Relaxed structures: Fm-3m TiN(100) on Fm-3m SnTe(100)

9 cells of TiN(100) on 4 of SnTe(100), with [01-1] along [011]; the film is strained by −0.2% and −0.2% in the plane and +0.3% along its normal. The learned potential PET-MAD placed the film on the substrate, for up to three pairs of terminations. DFT then relaxed up to 6 Å on each side of the interface, with the rest of the substrate held and the rest of the film rigid, and the same atoms of each slab alone.

The interface (54 N, 28 Sn, 28 Te and 54 Ti atoms), relaxed in r2SCAN+rVV10:
164
Lattice="8.9622 0 0 0 8.9622 0 0 0 46.08" pbc="T T F"
Te 2.231 2.232 6.735
Te 6.712 2.232 6.735
Te 2.231 6.713 6.735
Te 6.712 6.713 6.735
Sn 0 0.02 6.839
Sn 4.481 0.02 6.839
Sn 0 4.501 6.839
Sn 4.481 4.501 6.839
Sn 2.232 2.244 9.757
Sn 6.713 2.244 9.757
Te 4.465 4.472 9.823
Te 8.946 4.472 9.823
Sn 2.232 6.725 9.757
Sn 6.713 6.725 9.757
Te 4.465 8.953 9.823
Te 8.946 8.953 9.823
Sn 0 0 13.056
Sn 4.481 0 13.056
Te 2.24 2.24 13.056
Te 6.722 2.24 13.056
Sn 0 4.481 13.056
Sn 4.481 4.481 13.056
Te 2.24 6.722 13.056
Te 6.722 6.722 13.056
Te 0 0 16.225
Te 4.481 0 16.225
Sn 2.24 2.24 16.225
Sn 6.722 2.24 16.225
Te 0 4.481 16.225
Te 4.481 4.481 16.225
Sn 2.24 6.722 16.225
Sn 6.722 6.722 16.225
Sn 0 0 19.394
Sn 4.481 0 19.394
Te 2.24 2.24 19.394
Te 6.722 2.24 19.394
Sn 0 4.481 19.394
Sn 4.481 4.481 19.394
Te 2.24 6.722 19.394
Te 6.722 6.722 19.394
Te 4.488 8.942 22.52
Sn 2.246 2.227 22.578
Sn 6.737 2.227 22.577
Te 0.006 4.463 22.608
Te 4.489 4.464 22.609
Sn 2.244 6.697 22.576
Sn 6.74 6.696 22.575
Te 0.007 8.944 22.609
Sn 4.497 8.935 25.534
Sn 4.499 4.452 25.617
Sn 0.021 8.935 25.617
Te 2.279 2.188 25.669
Te 6.7 2.193 25.676
Te 2.273 6.728 25.678
Te 6.706 6.724 25.683
Sn 0.019 4.451 25.787
N 4.518 8.897 28.646
N 4.518 2.925 28.714
N 4.518 5.905 28.712
N 1.528 8.897 28.713
N 7.51 8.897 28.712
Ti 0.038 1.427 28.839
Ti 3.008 1.445 28.784
Ti 6.029 1.445 28.781
N 1.524 2.929 28.765
N 7.515 2.929 28.764
Ti 0.038 4.415 28.828
Ti 3.026 4.415 28.839
Ti 6.013 4.415 28.839
N 1.524 5.901 28.764
N 7.514 5.901 28.763
Ti 0.037 7.402 28.839
Ti 3.007 7.387 28.78
Ti 6.029 7.386 28.778
N 0.038 1.419 30.812
N 3.026 1.427 30.799
N 6.011 1.426 30.799
N 0.038 4.415 30.832
N 3.034 4.415 30.812
N 6.004 4.415 30.812
N 0.037 7.411 30.812
N 3.026 7.404 30.799
N 6.012 7.403 30.799
Ti 4.519 8.895 30.842
Ti 1.529 2.923 30.887
Ti 4.519 2.899 30.867
Ti 7.508 2.923 30.887
Ti 1.53 5.907 30.886
Ti 4.518 5.932 30.866
Ti 7.508 5.907 30.885
Ti 1.554 8.895 30.866
Ti 7.483 8.896 30.866
Ti 0.038 1.433 32.933
Ti 3.027 1.426 32.925
Ti 6.012 1.426 32.924
Ti 3.02 4.415 32.933
Ti 6.018 4.415 32.932
Ti 0.038 7.397 32.932
Ti 3.027 7.404 32.924
Ti 6.012 7.404 32.924
N 1.533 2.92 32.977
N 4.519 2.922 32.965
N 7.505 2.92 32.977
Ti 0.038 4.415 32.952
N 1.533 5.91 32.977
N 4.519 5.907 32.964
N 7.505 5.91 32.976
N 1.53 8.896 32.965
N 4.519 8.896 32.956
N 7.508 8.896 32.965
N 0.04 1.427 35.034
N 3.027 1.427 35.034
N 6.014 1.427 35.034
N 0.04 4.415 35.034
N 3.027 4.415 35.034
N 6.014 4.415 35.034
N 0.04 7.402 35.034
N 3.027 7.402 35.034
N 6.014 7.402 35.034
Ti 1.531 2.922 35.064
Ti 4.519 2.922 35.064
Ti 7.506 2.922 35.064
Ti 1.531 5.909 35.064
Ti 4.519 5.909 35.064
Ti 7.506 5.909 35.064
Ti 1.531 8.897 35.064
Ti 4.519 8.897 35.064
Ti 7.506 8.897 35.064
Ti 0.038 1.426 37.145
Ti 3.025 1.426 37.145
Ti 6.013 1.426 37.145
Ti 0.038 4.414 37.145
Ti 3.025 4.414 37.145
Ti 6.013 4.414 37.145
Ti 0.038 7.401 37.145
Ti 3.025 7.401 37.145
Ti 6.013 7.401 37.145
N 1.534 2.92 37.165
N 4.521 2.92 37.165
N 7.508 2.92 37.165
N 1.534 5.908 37.165
N 4.521 5.908 37.165
N 7.508 5.908 37.165
N 1.534 8.895 37.165
N 4.521 8.895 37.165
N 7.508 8.895 37.165
Ti 1.534 2.92 39.148
Ti 4.521 2.92 39.148
Ti 7.509 2.92 39.148
Ti 1.534 5.907 39.148
Ti 4.521 5.907 39.148
Ti 7.509 5.907 39.148
Ti 1.534 8.895 39.148
Ti 4.521 8.895 39.148
Ti 7.509 8.895 39.148
N 0.042 1.428 39.332
N 3.029 1.428 39.332
N 6.016 1.428 39.332
N 0.042 4.415 39.332
N 3.029 4.415 39.332
N 6.016 4.415 39.332
N 0.042 7.403 39.332
N 3.029 7.403 39.332
N 6.016 7.403 39.332

The strained slab of Fm-3m TiN(100) alone (54 N and 54 Ti atoms), relaxed in r2SCAN+rVV10:
108
Lattice="8.9622 0 0 0 8.9622 0 0 0 24" pbc="T T F"
N 1.534 2.921 6.692
N 4.521 2.921 6.692
N 7.508 2.921 6.692
N 1.534 5.909 6.692
N 4.521 5.909 6.692
N 7.508 5.909 6.692
N 1.534 8.896 6.692
N 4.521 8.896 6.692
N 7.508 8.896 6.692
Ti 0.04 1.428 6.863
Ti 3.027 1.428 6.863
Ti 6.015 1.428 6.863
Ti 0.04 4.415 6.863
Ti 3.027 4.415 6.863
Ti 6.014 4.415 6.863
Ti 0.04 7.402 6.863
Ti 3.027 7.402 6.863
Ti 6.014 7.402 6.863
N 0.04 1.428 8.831
N 3.027 1.428 8.831
N 6.015 1.428 8.831
N 0.04 4.415 8.831
N 3.027 4.415 8.831
N 6.015 4.415 8.831
N 0.04 7.402 8.831
N 3.027 7.403 8.831
N 6.015 7.402 8.831
Ti 1.533 2.922 8.893
Ti 4.521 2.921 8.893
Ti 7.508 2.921 8.893
Ti 1.534 5.909 8.893
Ti 4.521 5.909 8.893
Ti 7.508 5.909 8.893
Ti 1.534 8.896 8.893
Ti 4.521 8.896 8.893
Ti 7.508 8.896 8.893
Ti 0.04 1.428 10.936
Ti 3.027 1.428 10.936
Ti 6.015 1.427 10.936
Ti 0.04 4.415 10.936
Ti 3.027 4.415 10.936
Ti 6.015 4.415 10.936
Ti 0.04 7.402 10.936
Ti 3.027 7.402 10.936
Ti 6.015 7.402 10.936
N 1.534 2.921 10.983
N 4.521 2.921 10.983
N 7.508 2.921 10.983
N 1.534 5.909 10.983
N 4.521 5.909 10.983
N 7.508 5.909 10.982
N 1.534 8.896 10.983
N 4.521 8.896 10.983
N 7.508 8.896 10.982
N 0.041 1.427 13.046
N 3.029 1.427 13.046
N 6.016 1.427 13.046
N 0.041 4.414 13.046
N 3.029 4.414 13.046
N 6.016 4.414 13.046
N 0.041 7.402 13.046
N 3.029 7.402 13.046
N 6.016 7.402 13.046
Ti 1.533 2.922 13.076
Ti 4.52 2.922 13.076
Ti 7.508 2.922 13.076
Ti 1.533 5.909 13.076
Ti 4.52 5.909 13.076
Ti 7.508 5.909 13.076
Ti 1.533 8.897 13.076
Ti 4.52 8.897 13.076
Ti 7.508 8.897 13.076
Ti 0.04 1.426 15.157
Ti 3.027 1.426 15.157
Ti 6.014 1.426 15.157
N 1.535 2.92 15.177
N 4.523 2.92 15.177
N 7.51 2.92 15.177
Ti 0.04 4.414 15.157
Ti 3.027 4.414 15.157
Ti 6.014 4.414 15.157
N 1.535 5.908 15.177
N 4.523 5.908 15.177
N 7.51 5.908 15.177
Ti 0.04 7.401 15.157
Ti 3.027 7.401 15.157
Ti 6.014 7.401 15.157
N 1.535 8.895 15.177
N 4.523 8.895 15.177
N 7.51 8.895 15.177
Ti 1.536 2.92 17.16
Ti 4.523 2.92 17.16
Ti 7.51 2.92 17.16
Ti 1.536 5.907 17.16
Ti 4.523 5.907 17.16
Ti 7.51 5.907 17.16
Ti 1.536 8.894 17.16
Ti 4.523 8.894 17.16
Ti 7.51 8.894 17.16
N 0.043 1.428 17.344
N 3.03 1.428 17.344
N 6.018 1.428 17.344
N 0.043 4.415 17.344
N 3.03 4.415 17.344
N 6.018 4.415 17.344
N 0.043 7.403 17.344
N 3.03 7.403 17.344
N 6.018 7.403 17.344
